Relaxed structures from a DFT study of these cases:
- N on Si's site with added H near the interface of Al2O3 on Si(001)
- N on Si's site near the interface of Al2O3 on Si(001)

They can include metastable forms and reference structures, such as a clean host or a free molecule. Learned potentials proposed many of the starting structures, and made any amorphous part.

A periodic cell (Al54H4NO93Si103, charge -1), relaxed in r2SCAN:
255
Lattice="10.8885 0 0 0 10.8885 0 0.0498 0.3116 31.9149" pbc="T T T"
O 1.465 4.266 0.044
O 4.054 7.119 0.11
Si 0.248 5.315 0.528
Si 5.122 5.941 0.531
Si 6.023 10.451 0.501
Si 8.386 2.6 0.551
Si 10.718 0.463 0.686
Si 2.581 3.215 0.699
Si 3.057 8.277 0.717
Si 7.76 8.792 0.653
Si 1.399 6.986 1.813
Si 6.823 6.997 1.843
Si 6.89 1.362 1.853
Si 9.581 4.19 1.881
Si 9.517 9.73 1.899
Si 1.453 1.576 1.962
Si 4.126 4.367 1.989
Si 4.328 9.703 2.004
Si 2.868 0.188 3.243
Si 5.545 2.872 3.162
Si 8.229 5.623 3.171
Si 0.062 8.349 3.185
Si 0.034 2.889 3.329
Si 2.734 5.692 3.321
Si 8.239 0.177 3.369
Si 5.567 8.3 3.381
Si 4.187 1.571 4.608
Si 6.886 4.251 4.559
Si 9.583 6.995 4.572
Si 1.447 9.709 4.566
Si 9.604 1.545 4.711
Si 1.409 4.281 4.655
Si 4.133 6.992 4.691
Si 6.91 9.677 4.716
Si 0.119 0.169 5.992
Si 5.524 0.197 6.003
Si 2.807 2.913 5.977
Si 8.232 2.943 6.008
Si 5.526 5.594 5.969
Si 0.051 5.657 5.984
Si 8.276 8.323 6.029
Si 2.778 8.378 6.002
Si 4.166 4.258 7.345
Si 1.478 1.539 7.367
Si 6.887 1.56 7.369
Si 9.594 4.314 7.375
Si 1.425 7.005 7.361
Si 6.879 6.961 7.356
Si 4.15 9.723 7.364
Si 9.643 9.711 7.355
Si 8.271 0.186 8.705
Si 0.087 2.919 8.689
Si 5.523 2.923 8.722
Si 2.812 5.631 8.697
Si 5.507 8.332 8.706
Si 0.093 8.378 8.734
Si 2.838 0.19 8.763
Si 8.25 5.672 8.768
Si 6.897 9.69 10.044
Si 4.233 1.541 10.119
Si 9.623 1.566 10.072
Si 1.45 4.275 10.056
Si 6.875 4.287 10.089
Si 4.158 6.968 10.101
Si 9.598 7.093 10.127
Si 1.452 9.713 10.11
Si 2.813 2.89 11.408
Si 8.225 2.911 11.425
Si 0.083 5.68 11.379
Si 0.08 0.199 11.453
Si 5.66 0.185 11.466
Si 5.566 5.652 11.485
Si 2.794 8.33 11.46
Si 8.23 8.456 11.543
Si 4.243 4.162 12.748
Si 9.571 4.35 12.69
Si 4.242 9.696 12.716
Si 1.442 1.565 12.797
Si 1.355 7.012 12.822
Si 7.178 1.386 12.911
Si 6.909 7.028 12.906
Si 9.436 10.032 12.919
N 8.581 0.548 13.688
Si 10.813 2.94 14.025
Si 2.811 5.512 14.029
Si 2.854 10.99 14.052
Si 5.563 2.728 14.192
Si 8.276 5.584 14.233
Si 5.532 8.44 14.208
Si 10.753 8.404 14.195
Si 9.322 1.426 15.136
Si 1.39 4.185 15.348
Si 4.135 6.956 15.285
Si 1.438 9.665 15.371
Si 6.839 4.167 15.537
Si 4.098 1.418 15.578
Si 9.525 6.984 15.716
Si 6.742 9.668 15.829
Si 0.312 0.581 16.271
Si 2.08 2.244 16.5
Si 2.643 8.115 16.632
Si 0.461 5.807 16.737
Si 5.638 5.817 16.653
Si 7.888 2.574 16.954
Si 5.53 0.284 17.121
Si 7.823 8.037 17.102
O 1.53 6.999 17.174
O 6.8 6.737 17.432
O 6.872 1.332 17.554
H 10.798 0.366 17.695
H 4.78 5.198 17.685
O 3.518 8.71 17.837
O 2.106 2.287 18.173
O 0.378 5.019 18.183
O 8.346 3.215 18.369
O 8.429 8.642 18.478
O 5.147 0.337 18.802
Al 1.007 3.594 19.203
O 1.39 10.017 19.241
Al 1.568 0.828 19.261
Al 6.957 0.842 19.409
Al 3.71 8.225 19.47
O 8.73 0.556 19.61
O 2.46 4.622 19.556
O 5.409 7.601 19.599
O 0.303 2.022 19.674
Al 1.129 6.02 19.711
O 5.371 4.694 19.78
O 7.922 5.542 19.832
Al 7.69 3.707 20.042
Al 6.256 6.125 19.957
O 2.215 7.442 20.006
Al 8.6 9.594 19.955
O 10.662 7.179 20.072
O 6.581 2.293 20.292
Al 0.814 8.755 20.332
O 6.876 10.137 20.398
Al 4.383 11.039 20.433
O 2.839 1.005 20.502
Al 3.872 4.402 20.532
Al 9.8 1.544 20.614
O 0.25 4.653 20.554
Al 9.1 6.591 20.679
O 4.236 9.345 20.748
O 10.13 9.589 20.823
Al 5.996 8.653 20.996
O 9.06 3.094 21.135
O 8.061 8.055 21.105
O 4.11 3.013 21.598
O 6.095 6.587 21.746
O 5.189 0.719 21.919
O 10.598 0.9 22.037
Al 2.794 1.881 22.039
Al 5.838 2.489 22.027
O 3.388 5.469 21.975
O 6.912 4.031 22.059
Al 10.424 4.404 22.126
O 1.363 9.187 22.098
O 9.07 5.658 22.219
O 1.506 3.09 22.373
Al 10.632 10.007 22.514
Al 4.643 6.434 22.716
O 6.192 9.097 22.759
O 7.35 1.637 22.882
Al 8.298 3.096 22.95
Al 8.207 8.41 22.888
Al 6.648 10.898 22.872
Al 2.165 4.62 22.956
O 0.707 5.574 23.045
Al 7.212 5.547 23.074
O 9.991 8.28 23.192
O 8.333 10.184 23.249
O 2.164 0.87 23.325
O 3.97 7.919 23.267
O 10.046 3.141 23.427
Al 2.421 8.737 23.387
Al 0.41 1.786 23.496
Al 10.902 6.963 23.936
O 5.279 2.715 23.954
O 5.475 5.556 23.967
O 7.649 7.116 23.955
O 10.738 10.8 24.243
O 7.941 4.325 24.309
Al 4.978 9.147 24.27
O 2.983 4.118 24.419
O 5.721 10.806 24.488
O 1.463 7.811 24.562
Al 4.749 4.19 24.69
O 3.188 9.724 24.719
Al 9.119 10.463 24.828
Al 2.141 0.425 25.075
Al 5.073 1.406 25.073
O 1.032 2.044 25.287
O 10.251 6.139 25.351
Al 8.864 5.046 25.583
Al 7.395 7.659 25.635
O 3.443 1.555 25.687
O 5.711 8.275 25.653
O 8.548 9.027 25.704
Al 2.315 3.14 25.837
O 8.551 0.591 26.182
Al 2.008 8.434 26.174
O 7.725 6.089 26.448
O 1.435 10.213 26.431
O 4.502 4.336 26.473
O 5.873 2.004 26.554
O 1.853 4.897 26.558
O 9.87 4.214 26.807
O 3.472 7.432 26.757
Al 0.282 5.739 26.903
Al 3.403 5.697 27.05
Al 7.354 1.363 27.172
O 0.802 7.516 27.168
Al 5.191 8.107 27.424
Al 8.227 9.745 27.361
O 2.744 2.88 27.719
Al 4.735 2.861 27.67
O 7.248 8.286 27.695
Al 0.411 10.859 27.735
Al 9.673 2.973 27.992
O 9.939 9.721 27.955
O 7.961 2.642 28.174
Al 7.62 6.587 28.171
O 7.054 10.884 28.218
O 10.619 1.517 28.333
O 5.657 6.534 28.26
O 4.687 9.42 28.393
O 9.441 6.89 28.533
Al 10.652 8.131 28.474
O 0.516 5.229 28.673
O 4.438 1.352 28.776
Al 1.91 4.193 28.837
O 3.324 5.271 28.834
Al 2.708 1.542 28.942
O 1.802 10.943 28.926
O 5.608 3.772 28.954
Al 5.461 10.752 29.127
O 7.966 5.223 29.294
Al 5.004 5.396 29.416
Al 7.291 3.634 29.53
Al 9.82 5.412 29.616
O 9.908 3.515 29.677
O 1.652 2.702 29.88
O 0.579 8.586 29.875
Al 10.86 2.082 30.178
Al 1.411 9.947 30.373
O 5.724 10.931 30.844
O 0.408 0.44 31.033
O 5.528 5.567 31.032
O 7.55 3.17 31.156
O 10.307 6.021 31.163
H 8.236 8.732 31.183
H 3.439 2.908 31.526
O 2.637 9.632 31.496
O 9.808 2.008 31.885

A periodic cell (Al54H4NO93Si103, net moment 1 μB), relaxed in r2SCAN:
255
Lattice="10.8885 0 0 0 10.8885 0 0.0498 0.3116 31.9149" pbc="T T T"
O 1.472 4.269 0.038
O 4.052 7.117 0.113
Si 0.252 5.314 0.524
Si 5.121 5.94 0.531
Si 6.022 10.451 0.498
Si 8.385 2.597 0.552
Si 10.715 0.458 0.686
Si 2.584 3.215 0.697
Si 3.056 8.276 0.717
Si 7.759 8.791 0.651
Si 1.398 6.985 1.812
Si 6.823 6.997 1.841
Si 6.888 1.36 1.852
Si 9.582 4.188 1.877
Si 9.513 9.728 1.901
Si 1.453 1.575 1.958
Si 4.125 4.366 1.99
Si 4.328 9.703 2.002
Si 2.867 0.187 3.238
Si 5.543 2.869 3.16
Si 8.229 5.621 3.166
Si 0.059 8.346 3.183
Si 0.033 2.887 3.325
Si 2.731 5.691 3.32
Si 8.235 0.174 3.37
Si 5.565 8.298 3.378
Si 4.184 1.568 4.606
Si 6.886 4.249 4.554
Si 9.58 6.992 4.569
Si 1.445 9.709 4.561
Si 9.602 1.544 4.706
Si 1.406 4.279 4.653
Si 4.131 6.991 4.688
Si 6.904 9.673 4.717
Si 0.116 0.168 5.986
Si 5.518 0.193 6.003
Si 2.804 2.91 5.973
Si 8.229 2.941 6.003
Si 5.524 5.593 5.963
Si 0.048 5.654 5.98
Si 8.272 8.319 6.026
Si 2.775 8.377 5.996
Si 4.163 4.257 7.337
Si 9.637 9.711 7.346
Si 1.473 1.537 7.362
Si 6.884 1.558 7.361
Si 9.592 4.312 7.372
Si 1.422 7.005 7.354
Si 6.876 6.955 7.355
Si 4.142 9.719 7.364
Si 8.268 0.184 8.698
Si 0.084 2.917 8.685
Si 5.519 2.921 8.712
Si 2.809 5.63 8.687
Si 5.504 8.328 8.701
Si 0.085 8.377 8.722
Si 2.828 0.187 8.763
Si 8.246 5.664 8.768
Si 1.449 4.276 10.046
Si 6.894 9.688 10.035
Si 4.229 1.542 10.108
Si 9.617 1.564 10.065
Si 6.872 4.272 10.087
Si 4.153 6.965 10.093
Si 9.596 7.093 10.117
Si 1.43 9.713 10.107
Si 2.812 2.89 11.396
Si 8.224 2.898 11.431
Si 0.083 5.682 11.369
Si 2.779 8.327 11.442
Si 0.063 0.203 11.458
Si 5.659 0.188 11.454
Si 5.562 5.643 11.474
Si 8.23 8.459 11.532
Si 4.24 4.157 12.74
Si 9.569 4.354 12.678
Si 4.213 9.716 12.686
Si 1.44 1.569 12.786
Si 1.355 7.009 12.814
Si 7.168 1.372 12.925
Si 6.923 7.014 12.882
Si 9.424 10.025 12.933
N 8.511 0.484 13.79
Si 10.821 2.952 14.003
Si 2.811 5.508 14.024
Si 2.841 10.996 14.05
Si 5.491 8.411 14.129
Si 5.567 2.734 14.183
Si 8.278 5.581 14.227
Si 10.768 8.409 14.184
Si 9.345 1.456 15.13
Si 4.133 6.947 15.295
Si 1.381 4.197 15.351
Si 1.435 9.675 15.376
Si 6.84 4.167 15.53
Si 4.065 1.454 15.566
Si 9.544 6.983 15.693
Si 6.501 9.498 15.957
Si 0.311 0.586 16.284
Si 2.06 2.261 16.517
Si 2.648 8.13 16.633
Si 0.47 5.82 16.745
Si 5.645 5.805 16.658
Si 7.901 2.591 16.95
Si 5.478 0.375 17.144
Si 7.879 7.986 17.116
O 1.538 7.014 17.166
O 6.831 6.716 17.412
O 6.89 1.305 17.506
H 10.78 0.363 17.699
H 4.791 5.203 17.7
O 3.552 8.719 17.823
O 2.115 2.295 18.182
O 0.386 5.03 18.181
O 8.337 3.211 18.371
O 8.482 8.644 18.453
O 5.121 0.372 18.789
Al 0.995 3.606 19.223
O 1.405 10.023 19.226
Al 1.575 0.834 19.276
Al 6.979 0.838 19.414
Al 3.726 8.222 19.463
O 8.745 0.555 19.606
O 2.45 4.625 19.577
O 5.425 7.592 19.586
O 0.302 2.024 19.67
Al 1.132 6.028 19.73
O 5.361 4.696 19.781
O 7.924 5.543 19.838
Al 6.256 6.116 19.991
O 2.225 7.45 19.99
Al 8.616 9.585 19.951
Al 7.693 3.709 20.069
O 10.671 7.191 20.078
O 6.584 2.289 20.281
Al 0.828 8.766 20.334
O 6.876 10.111 20.317
Al 4.381 11.049 20.45
O 2.837 1.01 20.519
Al 3.869 4.404 20.549
O 0.219 4.669 20.545
Al 9.808 1.54 20.624
Al 9.117 6.578 20.694
O 4.25 9.349 20.728
O 10.146 9.602 20.817
Al 6.007 8.655 20.986
O 9.066 3.085 21.14
O 8.076 8.058 21.097
O 4.112 3.008 21.603
O 6.097 6.6 21.754
O 5.223 0.712 21.91
O 10.614 0.902 22.039
Al 2.767 1.911 22.045
Al 5.842 2.488 22.037
O 6.919 4.034 22.046
O 3.396 5.478 21.981
Al 10.451 4.396 22.144
O 1.375 9.197 22.095
O 9.079 5.647 22.23
O 1.489 3.131 22.349
Al 10.637 10.009 22.517
Al 4.649 6.44 22.73
O 6.205 9.112 22.744
O 7.36 1.643 22.883
Al 8.211 8.415 22.889
Al 6.66 10.908 22.9
Al 8.308 3.101 22.956
Al 2.172 4.637 22.97
O 0.717 5.592 23.045
Al 7.22 5.547 23.086
O 9.998 8.285 23.185
O 8.345 10.191 23.244
O 2.156 0.904 23.335
O 3.978 7.929 23.265
O 10.052 3.137 23.44
Al 2.429 8.748 23.392
Al 0.398 1.77 23.527
Al 10.906 6.973 23.946
O 5.289 2.711 23.953
O 5.483 5.549 23.968
O 7.65 7.121 23.953
O 10.736 10.811 24.244
O 7.943 4.324 24.308
Al 4.981 9.157 24.271
O 2.991 4.104 24.414
O 5.737 10.811 24.498
O 1.467 7.828 24.568
Al 4.754 4.185 24.696
O 3.206 9.756 24.69
Al 9.12 10.469 24.833
Al 2.16 0.434 25.084
Al 5.082 1.41 25.083
O 1.035 2.041 25.307
O 10.252 6.139 25.351
Al 8.866 5.045 25.586
Al 7.396 7.661 25.641
O 5.709 8.275 25.647
O 3.453 1.565 25.698
O 8.549 9.03 25.697
Al 2.314 3.149 25.85
O 8.554 0.597 26.182
Al 1.998 8.423 26.194
O 7.723 6.085 26.445
O 1.447 10.208 26.428
O 4.496 4.334 26.476
O 1.854 4.908 26.536
O 5.881 2.011 26.558
O 9.872 4.212 26.808
O 3.47 7.433 26.758
Al 0.283 5.731 26.906
Al 3.396 5.696 27.055
Al 7.359 1.365 27.178
O 0.796 7.509 27.175
Al 5.19 8.106 27.421
Al 8.229 9.743 27.36
O 2.736 2.889 27.732
Al 4.733 2.86 27.674
O 7.251 8.281 27.682
Al 0.415 10.856 27.733
O 9.943 9.717 27.949
Al 9.677 2.971 27.995
O 7.966 2.641 28.18
Al 7.619 6.581 28.17
O 7.056 10.881 28.216
O 10.622 1.513 28.335
O 5.657 6.534 28.259
O 4.689 9.419 28.39
O 9.44 6.884 28.533
Al 10.647 8.127 28.48
O 0.521 5.219 28.674
O 4.436 1.349 28.772
O 3.321 5.273 28.84
Al 2.707 1.538 28.946
Al 1.912 4.189 28.875
O 1.802 10.938 28.926
O 5.605 3.772 28.957
Al 5.461 10.75 29.125
O 7.965 5.219 29.294
Al 5.005 5.396 29.417
Al 7.289 3.632 29.533
Al 9.82 5.407 29.617
O 9.912 3.511 29.682
O 1.655 2.689 29.898
O 0.576 8.58 29.879
Al 10.858 2.073 30.18
Al 1.409 9.942 30.373
O 5.723 10.932 30.843
O 0.402 0.431 31.035
O 5.529 5.566 31.034
O 7.548 3.168 31.159
O 10.308 6.02 31.162
H 8.24 8.731 31.183
H 3.45 2.909 31.529
O 2.635 9.631 31.498
O 9.805 2.002 31.888

A periodic cell (Al54H4NO93Si103, net moment 1 μB), relaxed in r2SCAN:
255
Lattice="10.8885 0 0 0 10.8885 0 0.0498 0.3116 31.9149" pbc="T T T"
O 1.499 4.268 0.023
O 4.082 7.114 0.107
Si 0.274 5.304 0.521
Si 5.147 5.933 0.528
Si 6.043 10.443 0.495
Si 8.403 2.588 0.553
Si 7.783 8.784 0.641
Si 10.736 0.446 0.685
Si 2.609 3.21 0.684
Si 3.08 8.271 0.707
Si 1.425 6.976 1.804
Si 6.855 6.987 1.834
Si 6.912 1.348 1.851
Si 1.483 1.567 1.947
Si 9.613 4.172 1.88
Si 9.538 9.714 1.894
Si 4.153 4.356 1.982
Si 4.353 9.693 2
Si 2.897 0.182 3.235
Si 5.573 2.862 3.154
Si 8.263 5.613 3.163
Si 0.09 8.338 3.177
Si 0.071 2.872 3.327
Si 2.763 5.684 3.312
Si 8.264 0.162 3.362
Si 5.599 8.289 3.373
Si 6.92 4.237 4.548
Si 4.221 1.561 4.602
Si 1.448 4.271 4.649
Si 9.619 6.982 4.566
Si 1.477 9.699 4.555
Si 9.637 1.52 4.7
Si 4.167 6.98 4.681
Si 6.942 9.663 4.714
Si 0.145 0.144 5.99
Si 5.56 0.187 5.998
Si 2.85 2.906 5.971
Si 8.273 2.927 5.99
Si 0.092 5.649 5.976
Si 5.561 5.582 5.958
Si 8.315 8.31 6.025
Si 2.812 8.369 5.987
Si 1.503 1.534 7.34
Si 4.212 4.25 7.348
Si 6.918 6.943 7.343
Si 6.937 1.547 7.356
Si 9.638 4.295 7.354
Si 1.472 6.995 7.355
Si 4.179 9.713 7.35
Si 9.687 9.674 7.372
Si 2.852 0.187 8.729
Si 8.317 0.17 8.699
Si 0.136 2.919 8.677
Si 5.59 2.921 8.713
Si 2.853 5.625 8.698
Si 8.298 5.646 8.744
Si 5.54 8.314 8.681
Si 0.142 8.333 8.762
Si 6.925 9.667 10.012
Si 4.246 1.55 10.055
Si 9.68 1.561 10.05
Si 1.486 4.279 10.065
Si 6.95 4.281 10.095
Si 4.205 6.96 10.099
Si 9.657 6.998 10.143
Si 1.493 9.717 10.109
Si 5.629 0.174 11.373
Si 2.886 2.917 11.381
Si 8.311 2.899 11.43
Si 0.137 0.225 11.454
Si 0.111 5.583 11.487
Si 5.632 5.65 11.48
Si 2.843 8.333 11.451
Si 8.278 8.401 11.47
Si 4.303 9.693 12.717
Si 7.133 1.362 12.767
Si 1.581 1.56 12.769
Si 4.304 4.183 12.752
Si 1.392 7.046 12.815
Si 9.434 9.996 12.811
Si 9.673 4.158 12.877
Si 7.013 6.997 12.895
N 8.373 0.364 13.57
Si 2.941 5.647 14.007
Si 2.919 10.997 14.051
Si 5.652 2.728 14.157
Si 5.694 8.51 14.178
Si 10.799 8.48 14.179
Si 0.212 2.776 14.254
Si 8.351 5.549 14.256
Si 4.185 7.147 15.31
Si 8.456 0.533 15.361
Si 1.572 4.338 15.37
Si 1.346 9.909 15.397
Si 4.18 1.426 15.55
Si 6.85 4.202 15.537
Si 9.587 7.017 15.677
Si 10.771 0.889 15.833
Si 6.816 9.713 15.975
Si 2.358 2.478 16.491
Si 5.642 5.89 16.64
Si 2.607 8.317 16.638
Si 0.524 5.91 16.716
Si 7.773 2.547 16.994
O 1.553 7.138 17.132
Si 7.938 8.008 17.129
Si 5.443 0.326 17.237
H 10.636 1.328 17.255
O 6.854 6.77 17.378
O 6.707 1.397 17.686
H 4.808 5.29 17.701
O 3.533 8.84 17.847
O 2.07 2.263 18.103
O 0.414 5.108 18.148
O 8.303 3.193 18.381
O 8.524 8.61 18.497
O 5.024 0.291 18.86
O 1.267 10.055 19.147
Al 1.544 0.846 19.227
Al 0.908 3.638 19.197
Al 6.912 0.825 19.5
Al 3.722 8.217 19.451
O 8.69 0.549 19.625
O 0.269 2.034 19.635
O 2.382 4.595 19.612
O 5.414 7.593 19.558
Al 1.093 6.047 19.731
O 5.298 4.699 19.782
O 7.886 5.526 19.847
O 2.197 7.467 19.945
Al 6.218 6.103 19.987
Al 8.586 9.572 19.975
Al 7.677 3.689 20.081
O 10.647 7.211 20.098
O 6.54 2.296 20.331
Al 0.782 8.791 20.305
O 6.847 10.081 20.356
O 2.763 0.984 20.523
O 0.098 4.699 20.491
Al 4.303 11.003 20.51
Al 9.788 1.524 20.615
Al 3.82 4.393 20.561
Al 9.103 6.546 20.701
O 4.208 9.296 20.778
O 10.112 9.613 20.835
Al 5.982 8.611 21.016
O 8.062 8.034 21.118
O 9.044 3.062 21.155
O 4.054 2.992 21.612
O 6.054 6.626 21.741
O 5.191 0.694 21.925
O 10.601 0.906 22.036
Al 2.662 1.943 22.016
O 3.372 5.486 21.981
Al 5.797 2.484 22.062
O 6.888 4.036 22.062
Al 10.456 4.358 22.137
O 1.36 9.213 22.079
O 9.058 5.621 22.244
O 1.418 3.203 22.279
Al 10.615 10.01 22.518
Al 4.626 6.438 22.737
O 6.176 9.102 22.768
O 7.329 1.637 22.9
Al 8.199 8.405 22.897
Al 6.634 10.898 22.906
Al 8.281 3.095 22.964
Al 2.148 4.655 22.97
O 0.694 5.609 23.023
Al 7.212 5.536 23.099
O 9.984 8.291 23.2
O 8.32 10.184 23.242
O 2.092 0.968 23.345
O 3.95 7.91 23.299
Al 2.412 8.752 23.379
O 10.025 3.12 23.464
Al 0.325 1.73 23.579
Al 10.888 6.972 23.947
O 5.263 2.71 23.955
O 5.464 5.541 23.964
O 7.632 7.113 23.961
O 10.691 10.825 24.247
O 7.919 4.313 24.325
Al 4.961 9.157 24.276
O 2.959 4.085 24.402
O 5.732 10.808 24.518
O 1.448 7.84 24.565
O 3.195 9.798 24.637
Al 4.724 4.182 24.695
Al 9.078 10.466 24.835
Al 2.157 0.442 25.084
Al 5.071 1.409 25.088
O 1.005 2.029 25.349
O 10.24 6.126 25.348
Al 8.851 5.038 25.592
Al 7.372 7.655 25.648
O 3.44 1.571 25.704
O 5.686 8.272 25.657
O 8.522 9.028 25.701
Al 2.29 3.149 25.86
O 8.536 0.598 26.186
Al 1.962 8.406 26.203
O 1.438 10.196 26.417
O 4.471 4.334 26.473
O 1.839 4.911 26.523
O 7.713 6.083 26.453
O 5.868 2.017 26.561
O 9.858 4.208 26.816
O 3.443 7.434 26.765
Al 0.267 5.716 26.907
Al 3.375 5.695 27.062
Al 7.342 1.364 27.183
O 0.766 7.496 27.177
Al 5.172 8.104 27.43
Al 8.213 9.739 27.368
O 2.721 2.893 27.742
Al 4.717 2.86 27.675
O 7.236 8.276 27.692
Al 0.407 10.852 27.726
O 9.932 9.712 27.947
Al 9.667 2.964 28.002
O 7.955 2.634 28.19
Al 7.608 6.577 28.179
O 7.04 10.877 28.217
O 10.611 1.504 28.34
O 5.639 6.529 28.259
O 4.673 9.415 28.401
Al 10.63 8.123 28.488
O 9.423 6.882 28.552
O 0.513 5.211 28.675
O 4.425 1.346 28.772
O 3.308 5.271 28.848
Al 2.696 1.533 28.946
Al 1.902 4.184 28.905
O 1.797 10.929 28.914
O 5.593 3.768 28.958
Al 5.45 10.748 29.13
O 7.957 5.21 29.297
Al 4.995 5.392 29.419
Al 7.275 3.626 29.542
Al 9.812 5.399 29.625
O 9.912 3.504 29.686
O 1.648 2.676 29.91
O 0.579 8.573 29.875
Al 10.851 2.059 30.183
Al 1.42 9.932 30.366
O 5.731 10.933 30.843
O 0.414 0.417 31.032
O 5.543 5.556 31.029
O 7.558 3.163 31.165
O 10.318 6.007 31.166
H 8.262 8.726 31.171
H 3.474 2.912 31.51
O 2.654 9.619 31.483
O 9.82 1.99 31.886
